Relaxed point defects in Cd2Zn2SeTe3 (Cmm2)

Each is one defect in a periodic cell, named by the atoms that it adds and removes. Nearby atoms may have rearranged, and its site needn't be the most stable one. Unless it was free, the lattice is the bulk crystal's, which may come from another functional.

One Se vacancy (Cd12Se5Te18Zn12, charge +2), relaxed in r2SCAN:
47
Lattice="8.7983 0 6.2752 8.7983 0 -6.2752 4.3991 13.1194 0" pbc="T T T"
Cd 11.098 4.405 -4.803
Cd 10.903 8.709 -4.804
Te 6.54 2.177 -3.04
Te 11.049 2.179 -3.048
Te 15.391 6.549 -3.001
Te 6.606 6.558 -3.003
Te 10.998 6.555 -3.011
Te 10.947 10.936 -3.05
Te 15.454 10.936 -3.04
Zn 8.796 2.821 -2.008
Zn 13.198 10.289 -2.009
Zn 4.408 6.529 -1.55
Zn 13.195 2.33 -1.473
Zn 4.4 2.395 -1.464
Zn 13.189 6.399 -1.547
Zn 17.589 6.587 -1.547
Zn 8.806 6.716 -1.548
Zn 17.596 10.722 -1.464
Zn 8.802 10.788 -1.474
Te 4.392 0.023 -0.189
Te 17.605 13.093 -0.191
Se 13.184 4.369 -0.127
Te 17.593 4.364 -0.1
Se 4.41 4.453 -0.142
Te 8.802 4.5 -0.085
Te 13.198 8.614 -0.083
Te 4.408 8.749 -0.1
Se 8.813 8.747 -0.128
Se 17.587 8.664 -0.141
Cd 15.512 0 1.444
Cd 6.486 13.115 1.446
Cd 6.487 4.414 1.48
Cd 11.104 4.417 1.495
Cd 15.302 4.402 1.486
Cd 6.698 8.709 1.488
Cd 10.895 8.7 1.495
Cd 15.513 8.7 1.483
Cd 11.582 0.005 1.992
Cd 10.412 13.111 1.993
Te 6.597 2.287 3.324
Te 10.994 2.294 3.337
Te 10.998 6.558 3.282
Te 11 10.823 3.336
Te 15.397 10.827 3.325
Zn 8.791 2.109 4.803
Zn 13.203 11.005 4.803
Se 13.198 13.117 6.1

One Se vacancy (Cd12Se5Te18Zn12, charge -2), relaxed in r2SCAN:
47
Lattice="8.7983 0 6.2752 8.7983 0 -6.2752 4.3991 13.1194 0" pbc="T T T"
Cd 10.934 0.015 -4.744
Cd 11.016 4.283 -4.692
Cd 10.983 8.834 -4.689
Cd 11.067 13.104 -4.745
Te 6.485 2.227 -3.014
Te 6.604 6.546 -2.951
Te 10.999 6.556 -3.002
Te 15.389 6.568 -2.955
Te 15.511 10.887 -3.021
Te 10.8 2.128 -2.835
Te 11.193 10.992 -2.834
Zn 4.217 2.2 -1.565
Zn 17.776 10.923 -1.561
Zn 13.137 2.101 -1.486
Zn 13.178 6.35 -1.47
Zn 4.373 6.463 -1.46
Zn 17.619 6.657 -1.461
Zn 8.818 6.754 -1.474
Zn 8.857 11.009 -1.487
Zn 8.533 2.217 -1.266
Zn 13.462 10.885 -1.276
Se 4.334 4.339 -0.107
Se 13.131 4.26 -0.126
Te 17.578 4.337 -0.129
Te 4.419 8.783 -0.129
Se 8.867 8.849 -0.131
Se 17.665 8.78 -0.106
Te 4.53 0.084 0.013
Te 8.755 4.569 -0.021
Te 13.243 8.538 -0.021
Te 17.466 13.033 0.026
Cd 7.443 0.712 0.63
Cd 14.549 12.393 0.614
Cd 15.272 4.383 1.48
Cd 6.728 8.729 1.475
Cd 6.451 4.324 1.605
Cd 11.038 4.26 1.616
Cd 15.55 8.79 1.605
Cd 10.961 8.856 1.614
Te 10.913 1.939 3.127
Te 11.083 11.176 3.132
Te 6.517 2.045 3.234
Te 15.481 11.076 3.224
Te 10.997 6.558 3.293
Zn 8.775 2.076 4.654
Zn 13.229 11.045 4.653
Se 8.8 0 6.153

One Te vacancy (Cd12Se6Te17Zn12, charge +2), relaxed in r2SCAN:
47
Lattice="8.7983 0 6.2752 8.7983 0 -6.2752 4.3991 13.1194 0" pbc="T T T"
Cd 11.14 4.803 -5.121
Cd 10.915 8.7 -4.76
Te 6.562 2.159 -3.056
Te 11.029 6.485 -2.959
Te 6.619 6.623 -3.012
Te 15.435 6.598 -3.01
Te 10.967 10.89 -3.012
Te 15.373 11.006 -2.964
Zn 4.375 2.269 -1.554
Zn 4.432 6.523 -1.554
Zn 13.272 6.509 -1.532
Zn 8.775 6.66 -1.538
Zn 17.618 6.654 -1.532
Zn 8.789 10.836 -1.527
Zn 17.626 10.826 -1.544
Zn 13.132 10.983 -1.539
Zn 8.297 2.043 -1.159
Zn 13.713 2.33 -1.146
Te 13.13 0.016 -0.156
Se 4.51 4.382 -0.205
Te 8.867 4.351 -0.15
Se 8.789 8.74 -0.151
Se 17.609 8.748 -0.153
Te 4.428 0.025 -0.125
Te 17.567 4.345 -0.133
Se 13.226 4.429 -0.088
Te 4.399 8.747 -0.1
Te 13.196 8.748 -0.126
Se 13.169 13.062 -0.092
Cd 6.458 12.687 1.157
Cd 10.906 -0.001 1.548
Cd 6.584 4.45 1.504
Cd 10.909 8.712 1.466
Cd 6.685 8.79 1.515
Cd 15.488 8.782 1.465
Cd 19.81 13.038 1.502
Cd 11.091 4.37 1.553
Cd 15.355 4.442 1.575
Cd 11.044 13.051 1.575
Te 6.641 2.21 3.224
Te 10.999 2.181 3.275
Te 11.018 6.566 3.274
Te 10.986 10.871 3.261
Te 15.39 10.93 3.275
Zn 8.83 2.093 4.726
Zn 13.174 10.968 4.715
Se 13.089 13.103 6.073

One Te vacancy (Cd12Se6Te17Zn12, charge -3, atomic moments summing to 0.5 μB), relaxed in r2SCAN:
47
Lattice="8.7983 0 6.2752 8.7983 0 -6.2752 4.3991 13.1194 0" pbc="T T T"
Cd 6.665 0.067 -4.731
Cd 10.896 0.109 -4.668
Cd 11.144 4.371 -4.747
Cd 10.938 8.688 -4.737
Te 10.997 10.932 -2.981
Te 15.378 10.933 -2.972
Te 6.631 2.206 -2.926
Te 10.964 6.546 -2.937
Te 10.856 2.255 -2.844
Te 6.749 6.488 -2.837
Zn 13.23 2.346 -1.595
Zn 4.276 2.385 -1.65
Zn 13.307 6.365 -1.64
Zn 17.589 10.844 -1.461
Zn 8.803 10.93 -1.432
Zn 13.19 10.935 -1.429
Zn 8.709 2.336 -0.88
Zn 8.909 6.418 -0.887
Te 13.188 0.029 -0.115
Te 4.35 0.121 -0.1
Se 4.462 4.375 -0.141
Se 13.128 4.372 -0.13
Te 17.597 4.374 -0.07
Te 13.249 8.628 -0.092
Te 4.411 8.723 -0.125
Se 17.597 8.713 -0.125
Se 8.821 8.87 -0.044
Se 13.172 12.997 -0.043
Cd 7.286 4.168 0.476
Cd 10.302 4.576 0.469
Cd 15.254 4.374 1.533
Cd 6.641 0.078 1.584
Cd 10.907 0.074 1.584
Cd 15.507 8.634 1.609
Cd 6.687 8.67 1.584
Cd 10.955 8.678 1.585
Te 10.898 2.41 3.096
Te 6.688 6.337 3.109
Te 6.615 2.365 3.175
Te 10.981 6.382 3.166
Te 10.998 10.938 3.311
Te 15.417 10.935 3.3
Zn 8.789 2.135 4.679
Zn 13.166 6.402 4.674
Zn 8.813 6.613 4.677
Zn 13.208 11.033 4.808
Se 8.801 0.037 6.153

One interstitial Se atom (Cd12Se7Te18Zn12, charge -2), loosely relaxed in r2SCAN:
49
Lattice="8.7983 0 6.2752 8.7983 0 -6.2752 4.3991 13.1194 0" pbc="T T T"
Cd 11.187 4.255 -4.827
Cd 10.952 8.826 -4.69
Cd 11.092 13.098 -4.684
Te 6.675 2.263 -3.058
Te 11.078 6.464 -3.142
Te 11.003 2.151 -2.957
Te 15.42 6.683 -2.962
Te 10.905 10.944 -2.837
Te 15.227 10.98 -2.747
Zn 8.763 6.075 -1.913
Zn 4.477 2.744 -1.598
Zn 8.808 1.911 -1.458
Zn 13.179 2.31 -1.481
Zn 13.18 6.56 -1.519
Zn 17.607 6.748 -1.465
Zn 17.584 10.931 -1.504
Zn 8.764 10.216 -1.357
Zn 13.094 11.044 -1.304
Se 8.759 7.892 -0.443
Te 4.443 0.652 -0.224
Se 13.113 4.435 -0.167
Se 4.473 4.708 -0.154
Te 8.767 4.151 -0.127
Te 17.661 4.442 -0.117
Se 17.602 8.826 -0.058
Se 0.102 0.129 0.03
Te 13.209 0.066 -0.033
Te 13.076 8.738 0.007
Te 4.491 8.888 0.012
Se 13.139 13.098 0.077
Se 8.756 10.77 0.972
Cd 15.286 4.333 1.34
Cd 10.612 8.881 1.425
Cd 11.002 4.538 1.512
Cd 6.931 8.847 1.452
Cd 15.433 8.849 1.546
Cd 6.787 13.037 1.539
Cd 6.464 0.03 1.59
Cd 10.957 0.037 1.632
Cd 6.55 4.472 1.567
Te 15.288 6.495 3.092
Te 11.009 2.341 3.262
Te 10.969 6.735 3.282
Te 6.606 2.275 3.359
Te 15.461 10.96 3.411
Te 11.133 11.039 3.499
Zn 13.206 6.758 4.738
Zn 8.836 2.147 4.803
Zn 13.268 11.181 4.941

One interstitial Se atom (Cd12Se7Te18Zn12, charge -1, atomic moments summing to 0.6 μB), relaxed in r2SCAN:
49
Lattice="8.7983 0 6.2752 8.7983 0 -6.2752 4.3991 13.1194 0" pbc="T T T"
Cd 11.206 4.274 -4.796
Cd 10.952 8.743 -4.742
Cd 11.1 13.075 -4.747
Cd 15.317 13.115 -4.601
Te 11.053 6.467 -3.078
Te 6.662 2.187 -3.04
Te 15.395 6.71 -2.987
Te 10.94 2.22 -2.856
Te 10.967 10.91 -2.945
Te 15.309 10.94 -2.805
Zn 8.771 6.123 -1.783
Zn 4.447 2.541 -1.678
Zn 8.779 10.287 -1.581
Zn 13.186 2.31 -1.467
Zn 13.189 6.524 -1.504
Zn 17.606 6.702 -1.525
Zn 17.601 10.904 -1.456
Zn 8.753 1.968 -1.393
Zn 13.122 10.936 -1.385
Se 8.775 8.076 -0.394
Se 4.447 4.583 -0.213
Te 13.203 0.05 -0.054
Se 13.148 4.421 -0.126
Te 17.678 4.461 -0.07
Se 17.606 8.783 -0.09
Te 8.741 4.189 -0.032
Te 13.079 8.709 -0.001
Te 4.49 8.812 -0.018
Se 13.146 13.039 -0.012
Te 4.427 0.892 0.291
Se 8.77 11.091 0.639
Cd 15.312 4.333 1.411
Cd 6.925 8.936 1.414
Cd 10.628 9.007 1.396
Cd 15.446 8.772 1.498
Cd 10.932 0.012 1.561
Cd 6.469 4.487 1.58
Cd 11.043 4.514 1.552
Cd 6.718 0.094 1.727
Te 15.328 6.5 3.16
Te 10.968 6.759 3.233
Te 10.992 2.258 3.262
Te 15.42 10.93 3.312
Te 6.655 2.341 3.444
Te 11.086 10.994 3.464
Zn 13.175 6.669 4.722
Zn 8.869 2.189 4.87
Zn 13.271 11.056 4.883
Se 8.877 0.06 6.221

One interstitial Te atom (Cd12Se6Te19Zn12, charge -2), loosely relaxed in r2SCAN:
49
Lattice="8.7983 0 6.2752 8.7983 0 -6.2752 4.3991 13.1194 0" pbc="T T T"
Cd 11.409 4.009 -4.874
Cd 11.03 8.59 -4.762
Cd 11.084 13.051 -4.729
Cd 15.372 13.063 -4.546
Te 11.113 6.281 -3.152
Te 6.591 2.14 -2.985
Te 15.432 6.603 -2.961
Te 11.036 10.811 -3.022
Te 10.796 2.127 -2.665
Te 15.311 10.845 -2.747
Zn 8.804 6.116 -1.834
Zn 4.383 2.743 -1.701
Zn 8.816 10.285 -1.694
Zn 13.128 2.26 -1.45
Zn 13.183 6.472 -1.516
Zn 17.662 6.624 -1.496
Zn 17.648 10.855 -1.445
Zn 8.651 1.923 -1.258
Zn 13.117 10.916 -1.346
Se 8.81 8.08 -0.494
Se 4.485 4.929 -0.442
Se 13.158 4.378 -0.11
Se 17.674 8.727 -0.102
Se 0.104 0.112 0.024
Te 8.676 4.221 -0.024
Te 17.75 4.413 -0.014
Te 13.052 8.661 -0.004
Te 4.582 8.87 -0.007
Te 17.578 13.118 -0.022
Se 13.004 12.98 0.07
Te 4.153 1.659 0.582
Te 8.9 11.277 0.646
Cd 15.339 4.254 1.412
Cd 15.477 8.805 1.398
Cd 10.614 9.04 1.439
Cd 10.86 0.019 1.544
Cd 6.325 4.424 1.504
Cd 11.013 4.515 1.509
Cd 7.006 8.795 1.452
Cd 6.451 0.032 1.694
Te 15.419 6.53 3.012
Te 10.95 2.275 3.226
Te 10.965 6.782 3.179
Te 15.411 10.923 3.279
Te 6.628 2.288 3.463
Te 11.172 10.991 3.59
Zn 13.282 6.925 4.51
Zn 8.84 2.194 4.866
Zn 13.335 11.142 4.987

One interstitial Te atom (Cd12Se6Te19Zn12, charge -1, atomic moments summing to 0.6 μB), loosely relaxed in r2SCAN:
49
Lattice="8.7983 0 6.2752 8.7983 0 -6.2752 4.3991 13.1194 0" pbc="T T T"
Cd 11.325 4.091 -4.812
Cd 10.975 8.613 -4.76
Cd 11.097 13.064 -4.754
Cd 15.309 13.05 -4.6
Te 11.058 6.359 -3.08
Te 6.603 6.533 -3.142
Te 6.627 2.158 -3.022
Te 11.026 10.838 -3.039
Te 15.415 6.564 -2.923
Te 10.87 2.133 -2.751
Te 15.33 10.843 -2.801
Zn 4.404 2.631 -1.743
Zn 8.801 6.253 -1.704
Zn 8.782 10.423 -1.74
Zn 13.169 6.462 -1.497
Zn 17.655 6.63 -1.486
Zn 13.167 2.253 -1.45
Zn 17.625 10.845 -1.44
Zn 13.123 10.912 -1.398
Zn 8.697 2.002 -1.337
Se 8.757 8.271 -0.353
Se 4.465 4.77 -0.328
Se 13.175 4.368 -0.104
Se 17.63 8.725 -0.098
Se 0.084 0.065 -0.043
Te 8.709 4.254 -0.021
Te 17.734 4.409 -0.023
Te 13.07 8.673 -0.027
Te 4.515 8.824 -0.013
Se 13.084 13.021 -0.029
Te 17.593 13.11 -0.04
Te 4.266 1.516 0.525
Te 8.896 11.49 0.551
Cd 15.349 4.316 1.438
Cd 15.452 8.762 1.444
Cd 10.881 0.019 1.515
Cd 6.394 4.391 1.55
Cd 11.043 4.487 1.518
Cd 6.854 8.737 1.533
Cd 10.676 8.989 1.463
Cd 6.635 0.036 1.67
Te 10.963 2.248 3.22
Te 10.968 6.728 3.209
Te 15.368 10.929 3.246
Te 6.655 2.257 3.46
Te 11.123 10.962 3.528
Zn 13.222 6.8 4.606
Zn 8.868 2.184 4.862
Zn 13.299 11.07 4.935

Se in place of one Cd atom (Cd11Se7Te18Zn12, charge +2), loosely relaxed in r2SCAN:
48
Lattice="8.7983 0 6.2752 8.7983 0 -6.2752 4.3991 13.1194 0" pbc="T T T"
Cd 11.067 4.403 -4.848
Cd 10.903 8.723 -4.729
Se 10.999 0.003 -4.649
Te 6.521 2.129 -2.964
Te 11.028 2.167 -2.99
Te 11.024 6.509 -2.998
Te 6.592 6.552 -3
Te 15.442 6.598 -3.02
Te 10.934 10.956 -2.97
Te 15.439 10.951 -2.989
Zn 8.803 6.594 -1.56
Zn 8.705 2.042 -1.507
Zn 13.313 2.267 -1.473
Zn 4.314 2.391 -1.51
Zn 4.392 6.519 -1.534
Zn 13.242 6.462 -1.547
Zn 17.633 6.66 -1.532
Zn 8.724 10.724 -1.519
Zn 17.72 10.853 -1.469
Zn 13.112 11.06 -1.503
Te 8.859 4.319 -0.172
Se 13.211 4.364 -0.157
Te 13.268 8.768 -0.184
Te 13.181 0.002 -0.126
Se 4.419 4.421 -0.131
Te 17.562 4.381 -0.12
Se 8.825 8.688 -0.149
Te 4.366 8.771 -0.103
Se 17.608 8.758 -0.146
Te 8.738 13.117 -0.052
Se 13.186 13.111 -0.12
Cd 6.683 8.722 1.425
Cd 10.979 8.711 1.447
Cd 6.575 4.43 1.459
Cd 11.103 4.377 1.504
Cd 15.305 4.355 1.542
Cd 15.498 8.731 1.509
Cd 15.327 13.117 1.527
Cd 19.864 13.106 1.488
Cd 6.713 0.005 1.576
Te 6.612 2.238 3.232
Te 11.018 10.894 3.234
Te 10.976 2.191 3.269
Te 11.018 6.568 3.25
Te 15.381 10.924 3.268
Zn 8.789 2.147 4.739
Zn 13.191 10.985 4.734
Se 8.721 0.004 6.05

Te in place of one Cd atom (Cd11Se6Te19Zn12, charge +1, atomic moments summing to 0.6 μB), loosely relaxed in r2SCAN:
48
Lattice="8.7983 0 6.2752 8.7983 0 -6.2752 4.3991 13.1194 0" pbc="T T T"
Cd 11.075 4.389 -4.862
Cd 10.966 8.7 -4.741
Te 11.038 0.007 -4.305
Te 6.596 2.149 -3.034
Te 11.023 6.503 -3
Te 6.611 6.561 -3.006
Te 15.42 6.613 -3.006
Te 10.982 10.943 -3.045
Te 11.011 2.336 -2.784
Te 15.404 10.778 -2.777
Zn 4.376 2.331 -1.591
Zn 8.766 10.798 -1.591
Zn 4.407 6.508 -1.542
Zn 13.225 6.469 -1.525
Zn 8.802 6.63 -1.549
Zn 17.625 6.635 -1.523
Zn 8.67 2.096 -1.43
Zn 13.333 2.293 -1.417
Zn 17.726 10.81 -1.416
Zn 13.051 11.02 -1.439
Te 4.424 0.005 -0.247
Te 17.594 4.335 -0.169
Se 4.409 4.392 -0.179
Se 8.802 8.737 -0.183
Te 4.387 8.781 -0.152
Te 8.797 4.392 -0.107
Se 13.249 4.4 -0.11
Te 13.191 8.729 -0.115
Se 17.64 8.703 -0.103
Se 13.182 13.115 -0.11
Te 17.612 13.113 -0.111
Cd 6.675 8.731 1.416
Cd 19.968 13.108 1.415
Cd 6.623 0.006 1.493
Cd 6.501 4.443 1.487
Cd 11.101 4.387 1.49
Cd 15.379 4.382 1.526
Cd 10.892 8.704 1.478
Cd 15.489 8.727 1.488
Cd 15.335 13.117 1.507
Te 6.557 2.229 3.197
Te 10.986 2.201 3.227
Te 10.952 10.905 3.2
Te 15.377 10.914 3.227
Te 11.009 6.559 3.264
Zn 8.758 2.082 4.655
Zn 13.15 11.018 4.656
Se 13.135 13.11 5.928

Cd in place of one Se atom (Cd13Se5Te18Zn12, charge +4), relaxed in r2SCAN:
48
Lattice="8.7983 0 6.2752 8.7983 0 -6.2752 4.3991 13.1194 0" pbc="T T T"
Cd 10.931 8.42 -5.038
Cd 11.133 4.447 -4.755
Cd 15.046 13.114 -4.583
Te 6.6 2.365 -3.095
Te 11.028 10.764 -3.084
Te 11.109 2.224 -3.012
Te 6.634 6.53 -2.956
Te 15.408 6.537 -2.974
Te 11.015 6.595 -2.972
Te 15.525 10.887 -3.014
Zn 8.897 2.96 -1.991
Zn 13.32 10.161 -1.981
Cd 6.533 0.004 -1.684
Zn 17.609 6.583 -1.563
Zn 13.216 6.42 -1.545
Zn 4.424 6.534 -1.541
Zn 8.833 6.704 -1.515
Zn 13.272 2.329 -1.442
Zn 4.338 2.498 -1.443
Zn 8.742 10.689 -1.444
Zn 17.673 10.716 -1.433
Te 17.594 13.088 -0.185
Te 4.301 0.024 -0.064
Se 13.143 4.379 -0.141
Te 17.673 4.37 -0.099
Se 4.428 4.493 -0.101
Se 8.843 8.711 -0.087
Se 17.549 8.654 -0.149
Te 4.492 8.759 -0.105
Te 8.834 4.528 -0.023
Te 13.239 8.578 -0.019
Cd 15.316 4.714 1.246
Cd 19.918 13.11 1.334
Cd 6.504 4.425 1.498
Cd 6.74 8.665 1.519
Cd 10.926 8.693 1.512
Cd 11.127 4.444 1.553
Cd 15.542 8.691 1.554
Cd 11.568 0.013 1.986
Cd 10.396 13.112 2.129
Te 6.643 2.311 3.347
Te 11.008 2.287 3.34
Te 11.027 6.583 3.314
Te 15.42 10.849 3.328
Te 11.048 10.803 3.358
Zn 8.821 2.128 4.817
Zn 13.234 10.996 4.806
Se 8.85 -0.001 6.091

Cd in place of one Se atom (Cd13Se5Te18Zn12, charge -2), relaxed in r2SCAN:
48
Lattice="8.7983 0 6.2752 8.7983 0 -6.2752 4.3991 13.1194 0" pbc="T T T"
Cd 11.114 4.374 -4.833
Cd 10.899 8.84 -4.816
Cd 15.075 13.107 -4.687
Cd 6.648 -0.001 -4.621
Te 11.037 6.58 -3.086
Te 11.04 2.24 -3.02
Te 6.627 6.532 -3.021
Te 15.372 6.531 -3.029
Te 15.422 10.858 -3.016
Te 11.074 10.89 -2.91
Te 6.757 2.156 -2.809
Zn 8.707 10.946 -1.676
Zn 4.371 2.23 -1.618
Zn 8.849 6.769 -1.585
Zn 13.231 2.206 -1.502
Zn 13.191 6.32 -1.515
Zn 4.428 6.522 -1.53
Zn 17.559 6.602 -1.507
Zn 17.61 10.794 -1.508
Zn 13.485 10.91 -1.144
Zn 9.27 2.205 -0.973
Cd 12.379 13.096 -0.41
Se 4.406 4.376 -0.228
Te 4.415 8.805 -0.166
Se 8.774 8.852 -0.235
Te 4.041 0.016 -0.146
Se 13.187 4.275 -0.084
Te 17.594 4.315 -0.136
Te 8.85 4.636 -0.058
Te 13.19 8.51 -0.079
Se 17.533 8.696 -0.129
Te 17.681 13.06 -0.111
Cd 10.555 0.21 0.53
Cd 6.507 4.342 1.446
Cd 6.705 8.733 1.459
Cd 10.865 8.776 1.454
Cd 6.247 0.027 1.575
Cd 15.329 4.232 1.564
Cd 11.086 4.369 1.619
Cd 15.432 8.789 1.582
Te 15.363 11.16 3.013
Te 11.008 2.024 3.1
Te 6.587 2.222 3.282
Te 10.984 6.606 3.312
Te 10.966 10.916 3.267
Zn 13.276 11.063 4.629
Zn 8.88 2.058 4.674
Se 13.064 13.113 6.1

Cd in place of one Se atom (Cd13Se5Te18Zn12, charge -4), relaxed in r2SCAN:
48
Lattice="8.7983 0 6.2752 8.7983 0 -6.2752 4.3991 13.1194 0" pbc="T T T"
Cd 11.22 4.4 -4.888
Cd 10.779 8.719 -4.896
Te 11.102 2.232 -3.193
Te 10.894 10.879 -3.196
Te 6.644 2.228 -3.103
Te 10.999 6.562 -3.078
Te 15.357 10.895 -3.105
Te 15.355 6.521 -3.019
Te 6.638 6.596 -3.021
Zn 8.944 2.255 -1.595
Zn 13.06 10.868 -1.606
Zn 4.572 2.189 -1.46
Zn 13.116 2.164 -1.479
Zn 13.149 6.408 -1.495
Zn 4.46 6.5 -1.523
Zn 17.533 6.614 -1.523
Zn 8.848 6.715 -1.499
Zn 17.426 10.929 -1.455
Zn 8.883 10.955 -1.481
Cd 8.789 0 -0.633
Se 13.1 4.323 -0.161
Se 4.553 4.398 -0.193
Se 17.44 8.716 -0.193
Se 8.899 8.798 -0.162
Te 17.591 4.422 -0.054
Te 8.834 4.483 -0.115
Te 13.165 8.643 -0.119
Te 4.412 8.693 -0.055
Te 4.75 0.001 0.032
Te 12.854 -0.001 0.038
Cd 15.341 0.028 1.325
Cd 6.665 13.092 1.315
Cd 15.199 4.391 1.477
Cd 6.804 8.727 1.48
Cd 10.26 0.093 1.64
Cd 6.581 4.258 1.561
Cd 11.075 4.303 1.599
Cd 10.928 8.819 1.596
Cd 15.416 8.868 1.565
Cd 11.737 13.03 1.651
Te 10.996 6.562 3.335
Te 6.563 2.135 3.39
Te 11.104 2.19 3.45
Te 15.433 10.992 3.391
Te 10.892 10.925 3.451
Zn 8.816 2.131 4.804
Zn 13.182 10.987 4.805
Se 8.8 -0.001 6.137

Cd in place of one Se atom (Cd13Se5Te18Zn12, charge +3, atomic moments summing to 0.5 μB), relaxed in r2SCAN:
48
Lattice="8.7983 0 6.2752 8.7983 0 -6.2752 4.3991 13.1194 0" pbc="T T T"
Cd 10.933 8.601 -4.868
Cd 11.098 4.433 -4.784
Cd 15.195 13.117 -4.726
Te 6.542 2.21 -3.04
Te 11.058 2.202 -3.037
Te 6.603 6.556 -2.973
Te 11.006 6.574 -2.977
Te 15.41 6.555 -2.988
Te 10.974 10.924 -3.031
Te 15.476 10.918 -3.028
Zn 8.829 2.825 -1.955
Zn 13.252 10.274 -1.957
Zn 13.216 2.316 -1.478
Zn 4.326 2.444 -1.468
Zn 13.216 6.403 -1.543
Zn 4.399 6.534 -1.532
Zn 17.605 6.59 -1.544
Zn 8.806 6.715 -1.533
Zn 8.747 10.744 -1.475
Zn 17.631 10.735 -1.467
Cd 7.271 0.017 -1.096
Te 4.321 0.025 -0.177
Te 17.591 13.092 -0.192
Se 13.183 4.359 -0.133
Te 17.618 4.358 -0.105
Se 4.411 4.466 -0.12
Te 8.798 4.512 -0.059
Te 13.207 8.597 -0.055
Se 8.824 8.738 -0.11
Se 17.597 8.678 -0.14
Te 4.437 8.766 -0.102
Cd 15.498 0.003 1.382
Cd 15.319 4.529 1.41
Cd 6.489 4.42 1.505
Cd 11.111 4.433 1.497
Cd 6.709 8.695 1.499
Cd 10.905 8.693 1.515
Cd 15.529 8.686 1.493
Cd 10.594 13.113 1.888
Cd 11.542 0.005 1.969
Te 6.604 2.274 3.314
Te 10.972 2.295 3.313
Te 11.008 6.557 3.294
Te 11.016 10.837 3.32
Te 15.387 10.826 3.308
Zn 8.786 2.115 4.794
Zn 13.203 11.008 4.793
Se 8.818 0.001 6.092

Cd in place of one Se atom (Cd13Se5Te18Zn12, charge -3, atomic moments summing to 0.5 μB), relaxed in r2SCAN:
48
Lattice="8.7983 0 6.2752 8.7983 0 -6.2752 4.3991 13.1194 0" pbc="T T T"
Cd 11.215 4.412 -4.89
Cd 10.783 8.708 -4.895
Te 11.072 2.247 -3.185
Te 10.922 10.868 -3.187
Te 6.626 2.247 -3.123
Te 10.999 6.561 -3.071
Te 15.373 10.873 -3.123
Te 15.357 6.521 -3.021
Te 6.639 6.597 -3.022
Zn 8.897 2.273 -1.599
Zn 13.103 10.851 -1.604
Zn 13.094 2.148 -1.48
Zn 4.563 2.199 -1.472
Zn 13.147 6.393 -1.503
Zn 4.453 6.511 -1.538
Zn 17.543 6.606 -1.539
Zn 8.85 6.726 -1.503
Zn 17.437 10.919 -1.47
Zn 8.901 10.972 -1.482
Cd 8.793 0.001 -0.645
Se 13.094 4.307 -0.162
Se 4.542 4.403 -0.202
Se 17.453 8.714 -0.202
Se 8.905 8.813 -0.165
Te 17.595 4.416 -0.061
Te 8.824 4.494 -0.123
Te 13.175 8.627 -0.125
Te 4.408 8.701 -0.062
Te 4.764 0.017 0.034
Te 17.24 13.101 0.038
Cd 15.332 0.021 1.377
Cd 6.673 13.099 1.373
Cd 15.21 4.415 1.453
Cd 6.793 8.705 1.453
Cd 6.575 4.272 1.551
Cd 11.056 4.305 1.585
Cd 10.945 8.814 1.582
Cd 15.422 8.851 1.554
Cd 10.238 0.049 1.705
Cd 11.76 13.073 1.713
Te 10.998 6.56 3.307
Te 6.555 2.162 3.406
Te 11.089 2.191 3.439
Te 10.909 10.924 3.44
Te 15.44 10.965 3.404
Zn 8.811 2.131 4.811
Zn 13.186 10.989 4.812
Se 8.801 0 6.159

Cd in place of one Te atom (Cd13Se6Te17Zn12, charge +4), relaxed in r2SCAN:
48
Lattice="8.7983 0 6.2752 8.7983 0 -6.2752 4.3991 13.1194 0" pbc="T T T"
Cd 10.949 8.777 -4.72
Cd 15.343 13.089 -4.717
Cd 10.761 4.369 -4.526
Te 6.618 2.055 -3.004
Te 15.436 6.639 -3.007
Te 6.603 6.685 -3.01
Te 15.447 10.926 -2.97
Te 11.053 10.955 -2.958
Te 11.052 2.158 -2.904
Te 11.045 6.586 -2.911
Zn 8.877 1.402 -1.79
Zn 8.861 7.321 -1.792
Zn 4.251 2.11 -1.5
Zn 13.286 2.182 -1.453
Cd 6.523 4.371 -1.536
Zn 13.29 6.507 -1.463
Zn 17.603 6.662 -1.5
Zn 17.653 10.849 -1.548
Zn 13.265 10.881 -1.53
Zn 8.84 10.976 -1.527
Se 13.257 4.35 -0.179
Te 17.647 4.373 -0.186
Se 17.715 8.746 -0.176
Se 4.288 4.403 -0.138
Te 13.215 8.694 -0.071
Te 4.411 8.837 -0.06
Se 8.838 8.944 -0.074
Se 13.247 12.908 -0.063
Te 17.624 13.079 -0.094
Te 4.414 0.01 -0.043
Cd 15.58 9.033 1.276
Cd 19.986 12.814 1.274
Cd 15.406 4.361 1.4
Cd 6.69 8.82 1.496
Cd 10.969 8.836 1.531
Cd 15.392 13.039 1.532
Cd 11.105 13.056 1.501
Cd 11.552 4.379 1.761
Cd 5.964 4.373 1.926
Te 10.951 2.147 3.227
Te 10.952 6.609 3.23
Te 6.632 2.11 3.273
Te 15.453 10.897 3.307
Te 11.051 10.952 3.307
Zn 13.242 11.029 4.73
Zn 8.8 2.09 4.77
Zn 13.054 6.715 4.775
Se 8.923 0.009 6.095
